Relaxed structures from a DFT study of the reaction Si-CH3 + NH3 → Si-NH2 + CH4 of one molecule with one Si-CH3 bond in hydrogenated amorphous silicon carbonitride (SiCN:H) with 39% H (modelled as Si36N22C28H54)

They can include metastable forms, forms that only their symmetry keeps from distorting, and reference structures, such as a clean host or a free molecule. Many lattices were held, and may come from another functional. Learned potentials proposed many of the starting structures, and made any amorphous part.

A cell of the film with the gas or its products, at a minimum along the reaction's path (28 C, 57 H, 23 N and 36 Si atoms), relaxed in r2SCAN+rVV10:
144
Lattice="11.2505 -0.0813 -0.3651 -0.0861 11.3931 0.3412 -0.3669 0.3356 11.7494" pbc="T T T"
Si 7.103 0.43 -0.108
H 10.376 4.012 -0.071
Si 11 8.107 0.079
H 3.624 0.852 0.187
H 6.098 1.47 0.245
H 9.066 2.853 0.204
C 9.336 3.917 0.248
H 0.196 5.968 0.213
Si 4.081 6.363 0.28
Si 2.576 8.719 0.306
Si 5.482 9.038 0.337
H 9.295 9.668 0.399
N 9.511 8.712 0.653
N 1.049 9.3 0.847
Si 8.2 7.571 0.898
N 0.017 6.539 1.04
N 2.667 7.121 0.95
N 3.964 9.45 1.129
H 6.1 5.249 1.24
H 9.242 4.25 1.286
C 6.655 8.392 1.619
C 5.231 5.754 1.677
H 8.886 11.218 1.718
C 7.804 11.351 1.836
H 9.717 6.282 2.002
Si 1.386 6.784 2.059
H 7.774 0.822 2.164
H 4.693 4.97 2.232
N 8.787 6.638 2.243
Si 0.969 9.58 2.541
Si 7.149 9.836 2.748
Si 5.785 7.148 2.828
H 9.372 9.391 2.764
H -0.025 10.646 2.759
H 2.576 4.93 2.893
Si 3.988 9.345 2.906
N 0.586 7.982 3.092
H 2.088 1.122 3.244
H 10.55 3.841 3.217
N 2.082 5.751 3.241
H 4.162 3.009 3.338
N 2.451 9.956 3.357
H 5.318 11.39 3.362
H 9.749 1.058 3.545
H 8.423 4.641 3.527
C 5.476 10.316 3.543
N 4.252 7.698 3.56
C 8.689 9.256 3.621
H 0.625 4.961 3.821
Si 8.638 7.389 3.835
N 6.944 7.069 4.127
C 1.932 0.918 4.309
H 5.32 2.09 4.311
N -0.053 4.302 4.27
C 4.457 2.768 4.369
Si 3.088 6.661 4.408
C 9.421 0.653 4.509
H 5.981 5.002 4.452
H 8.362 0.911 4.64
H 0.933 1.288 4.562
H 8.711 3.271 4.62
H 0.625 3.585 4.62
C 8.661 4.369 4.563
H 5.502 10.18 4.634
Si 0.349 7.977 4.816
Si 9.588 10.189 4.926
Si 1.857 10.507 4.906
H 6.595 6.863 5.056
C 10.05 6.942 5.095
H 7.809 4.667 5.176
H 9.974 1.171 5.303
Si 3.068 1.968 5.298
Si 4.995 4.319 5.285
C 0.144 9.826 5.29
Si 10.309 5.038 5.368
N 1.966 7.558 5.353
N 3.642 5.413 5.491
N 1.941 3.189 5.713
H 1.211 2.752 6.285
Si 2.323 4.683 6.473
H 7.971 9.269 6.525
N 0.793 5.362 6.558
C 9.053 9.479 6.583
C 2.495 10.041 6.592
H 6.494 3.02 6.66
H 5.108 10.674 6.696
N 3.69 1.374 6.829
Si 9.955 7.82 6.815
H 8.917 3.586 6.886
C 5.68 3.715 6.937
C 9.812 4.208 7
H 6.999 6.02 7.002
Si 2.181 8.139 6.961
Si 0.684 10.034 7.106
H 0.698 6.11 7.245
H 10.629 3.566 7.349
Si 3.821 11.021 7.375
H 8.968 0.593 7.495
H 4.339 7.553 7.601
Si 4.327 2.743 7.8
C 0.493 8.275 7.772
H 6.456 8.459 7.904
Si 6.497 5.04 8.018
Si 9.365 10.589 8.047
C 3.121 4.206 8.1
N 9.124 7.028 8.155
C 3.398 7.492 8.168
Si 9.449 5.308 8.445
H 6.474 11.246 8.423
H 2.267 3.859 8.707
C -0.013 10.735 8.69
H 0.391 0.303 8.765
N 6.122 8.656 8.847
H 6.138 1.828 9.004
Si 3.71 5.754 9.008
N 3.895 10.509 9.027
N 5.449 5.902 9.103
H 8.081 3.464 9.164
C 7.911 4.551 9.157
C 5.078 1.925 9.273
H 10.583 5.249 9.429
Si 3.573 8.813 9.524
Si 0.516 9.029 9.479
C 8.493 9.841 9.51
Si 6.688 10.204 9.457
Si 8.929 7.986 9.639
Si 4.408 0.292 9.905
Si 6.013 7.323 9.963
H 5.043 2.625 10.118
N 10.594 8.228 10.148
N 2.038 9.017 10.329
H 9.023 10.328 10.335
H 2.558 1.772 10.416
H 7.742 1.405 10.739
H 2.02 5.4 10.808
C 3.118 5.448 10.774
C 2.95 0.882 10.931
Si 7.726 5.145 10.915
C 7.698 7.064 10.871
C 4.598 8.007 10.95
H 3.484 4.429 10.97
C 5.795 10.783 11.047
H 2.036 11.572 11.372
H 6.419 4.694 11.464

A cell of the film with the gas or its products, at a minimum along the reaction's path (28 C, 57 H, 23 N and 36 Si atoms), relaxed in r2SCAN+rVV10:
144
Lattice="11.2505 -0.0813 -0.3651 -0.0861 11.3931 0.3412 -0.3669 0.3356 11.7494" pbc="T T T"
Si 7.15 0.434 -0.016
H 9.471 2.889 0.04
C 9.728 3.957 0.025
Si 11.077 8.112 0.164
H 3.679 0.847 0.282
H 0.276 5.967 0.336
H 6.122 1.441 0.366
Si 4.123 6.369 0.38
Si 2.646 8.724 0.401
Si 5.55 9.037 0.429
H 9.355 9.661 0.498
N 9.582 8.704 0.74
N 1.117 9.324 0.917
Si 8.28 7.556 0.984
H 9.896 4.287 1.05
N 0.091 6.557 1.146
N 2.728 7.136 1.072
N 4.037 9.455 1.224
H 6.161 5.261 1.282
C 5.296 5.748 1.75
C 6.731 8.38 1.703
H 8.957 11.203 1.775
C 7.876 11.336 1.906
H 9.802 6.273 2.103
H 7.855 0.793 2.249
Si 1.449 6.78 2.187
H 4.773 4.951 2.3
N 8.868 6.622 2.338
H 8.533 2.852 2.362
H 6.769 3.045 2.46
Si 1.054 9.614 2.608
H 7.838 4.426 2.83
Si 7.222 9.831 2.824
H 0.063 10.682 2.835
C 7.722 3.343 2.904
Si 5.859 7.135 2.911
H 9.444 9.396 2.852
Si 4.064 9.35 3
H 2.501 4.854 3.133
N 0.666 8.026 3.173
H 2.252 1.141 3.285
N 2.115 5.76 3.388
N 2.53 9.977 3.444
H 4.265 2.997 3.455
H 5.404 11.392 3.451
H 9.8 1.107 3.605
C 5.558 10.316 3.629
H 9.984 3.879 3.716
H 0.224 4.657 3.743
N 4.334 7.701 3.655
C 8.761 9.269 3.711
Si 8.721 7.405 3.913
H 7.745 3.036 3.952
N 10.845 4.249 4.107
N 7.04 7.016 4.206
C 2.008 0.973 4.338
H 0.996 1.353 4.511
H 5.399 2.084 4.466
C 4.539 2.767 4.495
Si 3.157 6.666 4.511
C 9.487 0.699 4.571
H 6.136 4.978 4.633
H 8.431 0.955 4.724
H 5.59 10.181 4.72
Si 0.443 8.06 4.886
Si 9.657 10.242 5
Si 1.93 10.571 4.979
H 6.662 6.947 5.146
C 10.158 7.039 5.173
H 10.066 1.215 5.348
H 1.083 3.28 5.256
Si 3.08 2.025 5.386
Si 5.072 4.324 5.4
C 0.22 9.892 5.377
Si 10.667 5.261 5.493
N 2.032 7.579 5.451
N 3.742 5.46 5.62
N 1.985 3.263 5.736
H 8.381 4.645 6.109
C 9.372 4.542 6.574
Si 2.405 4.666 6.559
H 8.043 9.338 6.617
C 9.124 9.556 6.666
C 2.567 10.082 6.666
H 6.548 3.029 6.808
H 9.566 3.473 6.751
N 0.884 5.394 6.781
H 5.17 10.752 6.784
N 3.704 1.416 6.925
Si 10.029 7.911 6.895
Si 2.258 8.187 7.044
C 5.721 3.718 7.056
H 6.898 6.113 7.128
Si 0.761 10.087 7.197
H 0.849 6.17 7.447
Si 3.874 11.071 7.462
H 9.046 0.645 7.627
H 4.398 7.537 7.688
Si 4.364 2.747 7.905
C 0.565 8.319 7.857
H 6.523 8.438 8.011
Si 6.483 5.065 8.119
C 3.164 4.202 8.194
N 9.162 7.091 8.197
Si 9.441 10.637 8.15
Si 9.376 5.342 8.259
C 3.455 7.504 8.256
H 6.532 11.233 8.504
H 2.289 3.849 8.766
C 0.064 10.766 8.796
H 0.471 0.333 8.871
H 10.674 5.032 8.932
N 6.181 8.643 8.95
H 6.186 1.83 9.09
H 8.129 3.492 9.133
Si 3.73 5.76 9.115
N 3.954 10.521 9.108
C 7.96 4.58 9.156
N 5.467 5.879 9.262
C 5.129 1.924 9.371
Si 6.749 10.199 9.545
Si 3.645 8.822 9.611
Si 0.587 9.053 9.573
C 8.561 9.856 9.595
Si 8.997 8.001 9.715
Si 4.465 0.292 9.998
Si 6.067 7.312 10.075
H 5.1 2.624 10.217
N 10.664 8.222 10.228
N 2.11 9.017 10.422
H 9.076 10.334 10.435
H 2.614 1.766 10.51
H 7.765 1.452 10.836
Si 7.917 5.147 10.936
H 2.018 5.454 10.917
C 3.116 5.47 10.872
C 7.78 7.058 10.944
C 3.006 0.877 11.026
C 4.654 8.009 11.049
H 3.453 4.44 11.067
C 5.858 10.781 11.134
H 10.294 4.388 11.21
H 2.092 11.567 11.465
H 6.708 4.608 11.617

A cell of the film after the reaction, with the volatile product taken out (27 C, 53 H, 23 N and 36 Si atoms), relaxed in r2SCAN+rVV10:
139
Lattice="11.2505 -0.0813 -0.3651 -0.0861 11.3931 0.3412 -0.3669 0.3356 11.7494" pbc="T T T"
Si 7.149 0.438 -0.022
H 9.382 2.876 0.104
C 9.656 3.94 0.095
Si 11.077 8.105 0.164
H 3.676 0.847 0.279
H 0.275 5.958 0.335
H 6.123 1.448 0.357
Si 4.129 6.364 0.379
Si 2.646 8.718 0.399
Si 5.55 9.037 0.427
H 9.357 9.654 0.501
N 9.583 8.697 0.741
N 1.117 9.317 0.915
Si 8.278 7.552 0.986
H 9.771 4.275 1.127
N 0.09 6.549 1.146
N 2.73 7.129 1.069
N 4.036 9.453 1.22
H 6.162 5.242 1.311
C 6.732 8.385 1.702
C 5.297 5.746 1.76
H 8.955 11.215 1.773
C 7.874 11.351 1.905
H 9.792 6.264 2.11
H 7.856 0.816 2.241
Si 1.45 6.775 2.185
H 4.757 4.965 2.316
N 8.858 6.614 2.343
Si 1.053 9.61 2.605
H 9.444 9.399 2.848
Si 7.222 9.839 2.822
H 0.061 10.678 2.829
Si 5.86 7.141 2.913
Si 4.063 9.352 2.995
H 2.496 4.849 3.143
N 0.665 8.022 3.171
H 2.263 1.135 3.275
H 4.294 2.998 3.444
N 2.114 5.759 3.39
N 2.529 9.975 3.44
H 5.398 11.396 3.449
H 9.808 1.106 3.581
C 5.555 10.32 3.626
H 9.959 3.881 3.727
H 0.193 4.651 3.733
N 4.332 7.706 3.65
C 8.761 9.272 3.707
Si 8.717 7.405 3.914
N 10.829 4.241 4.109
N 7.033 7.033 4.214
C 2.021 0.973 4.33
H 1.012 1.36 4.504
H 5.431 2.088 4.456
C 4.566 2.766 4.484
Si 3.163 6.669 4.506
C 9.485 0.712 4.551
H 6.18 4.956 4.629
H 8.43 0.978 4.698
H 5.586 10.184 4.716
Si 0.444 8.06 4.884
Si 9.656 10.25 4.995
Si 1.931 10.572 4.975
H 1.099 3.275 5.246
H 6.655 6.966 5.153
C 10.158 7.038 5.173
H 10.065 1.232 5.325
Si 3.101 2.025 5.371
Si 5.095 4.322 5.393
N 2.035 7.58 5.448
C 0.219 9.896 5.374
Si 10.671 5.26 5.495
N 3.764 5.464 5.608
N 2.01 3.271 5.706
H 8.396 4.624 6.132
Si 2.421 4.668 6.543
C 9.391 4.538 6.592
H 8.043 9.344 6.615
C 9.124 9.561 6.662
C 2.567 10.083 6.663
H 6.558 3.026 6.811
H 9.599 3.472 6.774
N 0.897 5.39 6.768
H 5.172 10.746 6.782
N 3.714 1.416 6.915
Si 10.029 7.912 6.893
Si 2.258 8.188 7.042
C 5.731 3.717 7.055
H 6.913 6.108 7.124
Si 0.762 10.088 7.195
H 0.861 6.159 7.442
Si 3.877 11.07 7.457
H 9.05 0.648 7.626
H 4.399 7.54 7.684
Si 4.371 2.747 7.899
C 0.565 8.319 7.854
H 6.521 8.442 8.008
Si 6.492 5.065 8.118
Si 9.443 10.638 8.149
C 3.171 4.204 8.183
N 9.164 7.094 8.197
Si 9.385 5.346 8.272
C 3.457 7.505 8.252
H 6.534 11.236 8.503
H 2.292 3.852 8.749
C 0.066 10.765 8.795
H 0.473 0.331 8.872
N 6.182 8.646 8.948
H 10.68 5.044 8.956
H 6.185 1.83 9.091
H 8.136 3.494 9.139
Si 3.735 5.761 9.109
N 3.953 10.521 9.105
C 7.965 4.581 9.163
N 5.471 5.884 9.252
C 5.128 1.925 9.367
Si 6.75 10.202 9.544
Si 3.645 8.822 9.609
Si 0.588 9.051 9.571
C 8.562 9.857 9.595
Si 8.996 8.002 9.716
Si 4.463 0.292 9.995
Si 6.068 7.314 10.072
H 5.096 2.625 10.213
N 10.664 8.22 10.227
N 2.11 9.015 10.419
H 9.077 10.336 10.434
H 2.61 1.764 10.505
H 7.764 1.45 10.827
Si 7.895 5.146 10.943
H 2.026 5.45 10.914
C 3.124 5.466 10.868
C 7.777 7.058 10.944
C 3.003 0.876 11.022
C 4.656 8.009 11.047
H 3.462 4.436 11.06
C 5.856 10.782 11.132
H 10.254 4.354 11.334
H 2.091 11.564 11.462
H 6.661 4.624 11.591

A cell of the film after the reaction, with the volatile product taken out (27 C, 53 H, 23 N and 36 Si atoms), relaxed in r2SCAN+rVV10:
139
Lattice="11.2505 -0.0813 -0.3651 -0.0861 11.3931 0.3412 -0.3669 0.3356 11.7494" pbc="T T T"
Si 7.156 0.438 -0.029
H 9.341 2.873 0.128
C 9.621 3.934 0.119
Si 11.078 8.104 0.162
H 3.682 0.852 0.278
H 6.137 1.457 0.347
H 0.275 5.957 0.332
Si 4.132 6.365 0.376
Si 2.647 8.717 0.396
Si 5.55 9.039 0.424
H 9.36 9.654 0.497
N 9.584 8.697 0.739
N 1.118 9.316 0.912
Si 8.278 7.554 0.983
N 0.091 6.547 1.143
N 2.73 7.128 1.065
H 9.714 4.274 1.153
N 4.036 9.454 1.216
H 6.159 5.235 1.317
C 6.733 8.387 1.699
C 5.295 5.748 1.76
H 8.959 11.214 1.769
C 7.879 11.352 1.9
H 9.791 6.265 2.106
H 7.861 0.819 2.234
Si 1.451 6.773 2.182
H 4.747 4.975 2.319
N 8.857 6.615 2.339
Si 1.054 9.611 2.603
H 9.446 9.399 2.845
Si 7.223 9.842 2.819
H 0.061 10.677 2.827
Si 5.86 7.144 2.91
Si 4.064 9.355 2.992
H 2.484 4.842 3.154
N 0.668 8.022 3.168
H 2.244 1.139 3.277
H 4.302 2.993 3.437
N 2.115 5.76 3.389
N 2.529 9.978 3.437
H 5.399 11.4 3.442
H 9.823 1.104 3.582
N 4.333 7.71 3.647
C 5.556 10.325 3.621
H 9.948 3.857 3.75
H 0.166 4.641 3.719
C 8.761 9.273 3.704
Si 8.717 7.406 3.91
N 10.819 4.235 4.11
N 7.033 7.035 4.211
C 2.017 0.972 4.334
C 9.493 0.71 4.549
H 1.008 1.356 4.521
H 5.435 2.087 4.457
C 4.57 2.764 4.479
Si 3.165 6.671 4.502
H 6.185 4.951 4.623
H 8.438 0.979 4.689
H 5.586 10.191 4.712
Si 0.446 8.058 4.881
Si 9.657 10.248 4.992
Si 1.932 10.57 4.973
H 1.099 3.276 5.246
H 6.654 6.97 5.151
C 10.159 7.037 5.169
H 10.068 1.227 5.328
Si 3.103 2.026 5.365
Si 5.099 4.322 5.387
N 2.037 7.58 5.446
C 0.22 9.893 5.371
Si 10.671 5.26 5.494
N 3.771 5.466 5.603
N 2.018 3.28 5.69
H 8.401 4.62 6.138
Si 2.426 4.672 6.536
C 9.396 4.537 6.596
H 8.044 9.343 6.611
C 9.125 9.56 6.66
C 2.567 10.083 6.661
H 6.558 3.025 6.808
H 9.608 3.473 6.779
N 0.898 5.387 6.764
H 5.171 10.751 6.78
N 3.71 1.419 6.912
Si 10.03 7.912 6.891
Si 2.259 8.188 7.04
C 5.731 3.717 7.051
H 6.919 6.105 7.118
Si 0.762 10.087 7.192
H 0.86 6.149 7.447
Si 3.875 11.073 7.455
H 9.05 0.647 7.622
H 4.399 7.542 7.681
Si 4.37 2.749 7.895
C 0.565 8.319 7.852
H 6.518 8.446 8.003
Si 6.495 5.065 8.113
Si 9.443 10.638 8.146
C 3.172 4.208 8.178
N 9.163 7.094 8.195
Si 9.387 5.347 8.276
C 3.457 7.507 8.25
H 6.535 11.24 8.501
H 2.292 3.857 8.743
C 0.066 10.765 8.792
H 0.473 0.331 8.869
N 6.181 8.65 8.944
H 10.679 5.048 8.967
H 6.185 1.835 9.09
H 8.137 3.493 9.14
Si 3.737 5.763 9.104
N 3.953 10.524 9.103
C 7.965 4.581 9.163
N 5.474 5.888 9.244
C 5.127 1.927 9.365
Si 6.75 10.204 9.541
Si 3.646 8.824 9.606
Si 0.588 9.051 9.569
C 8.563 9.858 9.593
Si 8.996 8.003 9.714
Si 4.463 0.294 9.993
Si 6.069 7.317 10.067
H 5.092 2.628 10.21
N 10.665 8.22 10.225
N 2.111 9.015 10.416
H 9.079 10.337 10.432
H 2.611 1.766 10.506
H 7.775 1.44 10.817
Si 7.882 5.147 10.941
H 2.034 5.442 10.912
C 3.132 5.465 10.865
C 7.776 7.061 10.941
C 3.006 0.879 11.023
C 4.657 8.01 11.044
H 3.476 4.437 11.056
C 5.857 10.784 11.129
H 10.231 4.34 11.38
H 2.094 11.567 11.467
H 6.636 4.637 11.575

A cell of the film after the gas was taken out (28 C, 54 H, 22 N and 36 Si atoms), relaxed in r2SCAN+rVV10:
140
Lattice="11.2505 -0.0813 -0.3651 -0.0861 11.3931 0.3412 -0.3669 0.3356 11.7494" pbc="T T T"
Si 7.046 0.42 -0.072
H 9.228 2.842 0.061
C 9.504 3.905 0.076
Si 10.972 8.068 0.137
H 3.564 0.841 0.237
H 6.03 1.441 0.302
H 0.165 5.912 0.311
Si 4.015 6.35 0.355
Si 2.532 8.709 0.366
Si 5.434 9.025 0.386
H 9.264 9.627 0.459
N 9.476 8.668 0.705
Si 8.159 7.538 0.944
N 0.999 9.3 0.878
N 2.626 7.131 1.047
H 9.598 4.215 1.117
N -0.009 6.51 1.119
N 3.924 9.454 1.179
H 6.04 5.205 1.292
C 5.182 5.732 1.728
C 6.618 8.377 1.659
H 8.851 11.193 1.723
C 7.771 11.335 1.857
H 9.667 6.244 2.057
H 7.76 0.806 2.186
Si 1.358 6.728 2.156
H 4.601 4.985 2.288
N 8.736 6.597 2.298
Si 0.934 9.585 2.57
H 9.335 9.379 2.81
Si 7.112 9.829 2.778
H -0.058 10.651 2.799
Si 5.75 7.129 2.865
H 11.039 4.587 3.025
Si 3.952 9.349 2.954
N 0.554 7.994 3.13
H 2.032 1.148 3.275
N 2.148 5.717 3.279
H 4.191 3.012 3.388
N 2.412 9.961 3.403
H 5.292 11.393 3.397
H 9.696 1.077 3.566
H 9.406 4.24 3.577
N 4.227 7.705 3.607
C 5.446 10.318 3.581
H 1.796 4.845 3.669
C 8.646 9.252 3.665
C 10.464 4.216 3.874
Si 8.6 7.386 3.869
H 10.728 3.167 4.029
N 6.919 7.015 4.171
C 1.883 0.943 4.34
H 5.323 2.079 4.396
C 4.463 2.761 4.421
Si 3.08 6.648 4.446
C 9.366 0.671 4.528
H 0.881 1.309 4.589
H 6.09 4.935 4.599
H 8.308 0.932 4.663
H 5.477 10.188 4.672
Si 0.336 8.023 4.842
Si 1.816 10.536 4.944
Si 9.543 10.211 4.961
H 6.535 6.98 5.11
C 10.04 7.011 5.13
H 9.925 1.182 5.323
Si 3.012 2.017 5.303
C 0.106 9.857 5.34
Si 4.998 4.304 5.351
Si 10.54 5.229 5.44
N 1.927 7.529 5.411
N 1.936 3.328 5.544
N 3.673 5.452 5.577
H 1.011 2.986 5.795
H 8.292 4.6 6.126
Si 2.339 4.677 6.498
C 9.287 4.518 6.589
H 7.928 9.308 6.579
C 9.009 9.525 6.627
C 2.452 10.043 6.628
N 0.774 5.313 6.729
H 5.048 10.759 6.74
H 6.434 2.995 6.787
H 9.487 3.449 6.768
N 3.567 1.408 6.87
Si 9.914 7.877 6.858
C 5.609 3.693 7.019
Si 2.138 8.143 7.007
H 6.797 6.081 7.088
Si 0.648 10.046 7.16
Si 3.747 11.053 7.418
H 0.696 6.001 7.483
H 8.937 0.615 7.585
H 4.281 7.514 7.654
C 0.448 8.281 7.821
Si 4.241 2.732 7.859
H 6.409 8.418 7.971
Si 6.373 5.042 8.085
Si 9.328 10.605 8.113
C 3.047 4.193 8.152
N 9.045 7.069 8.168
C 3.339 7.48 8.223
Si 9.267 5.324 8.262
H 6.424 11.213 8.46
H 2.165 3.846 8.716
H 0.359 0.294 8.839
C -0.05 10.73 8.757
N 6.064 8.626 8.908
H 6.061 1.811 9.039
H 10.559 5.03 8.959
H 8.014 3.471 9.116
C 7.84 4.557 9.137
Si 3.618 5.743 9.086
N 3.832 10.505 9.065
N 5.354 5.864 9.218
C 5.005 1.905 9.321
Si 0.471 9.017 9.539
Si 6.636 10.18 9.503
Si 3.526 8.803 9.573
C 8.448 9.832 9.562
Si 8.881 7.978 9.687
Si 4.346 0.274 9.956
Si 5.95 7.297 10.036
H 4.977 2.606 10.166
N 10.55 8.185 10.198
N 1.993 8.994 10.386
H 8.963 10.314 10.399
H 2.494 1.747 10.463
H 7.665 1.416 10.769
C 3.007 5.454 10.843
Si 7.76 5.124 10.916
H 1.909 5.442 10.89
C 7.657 7.039 10.909
C 2.889 0.862 10.983
H 3.338 4.423 11.043
C 4.538 7.994 11.011
C 5.742 10.767 11.088
H 10.112 4.323 11.337
H 1.977 11.552 11.431
H 6.515 4.616 11.552
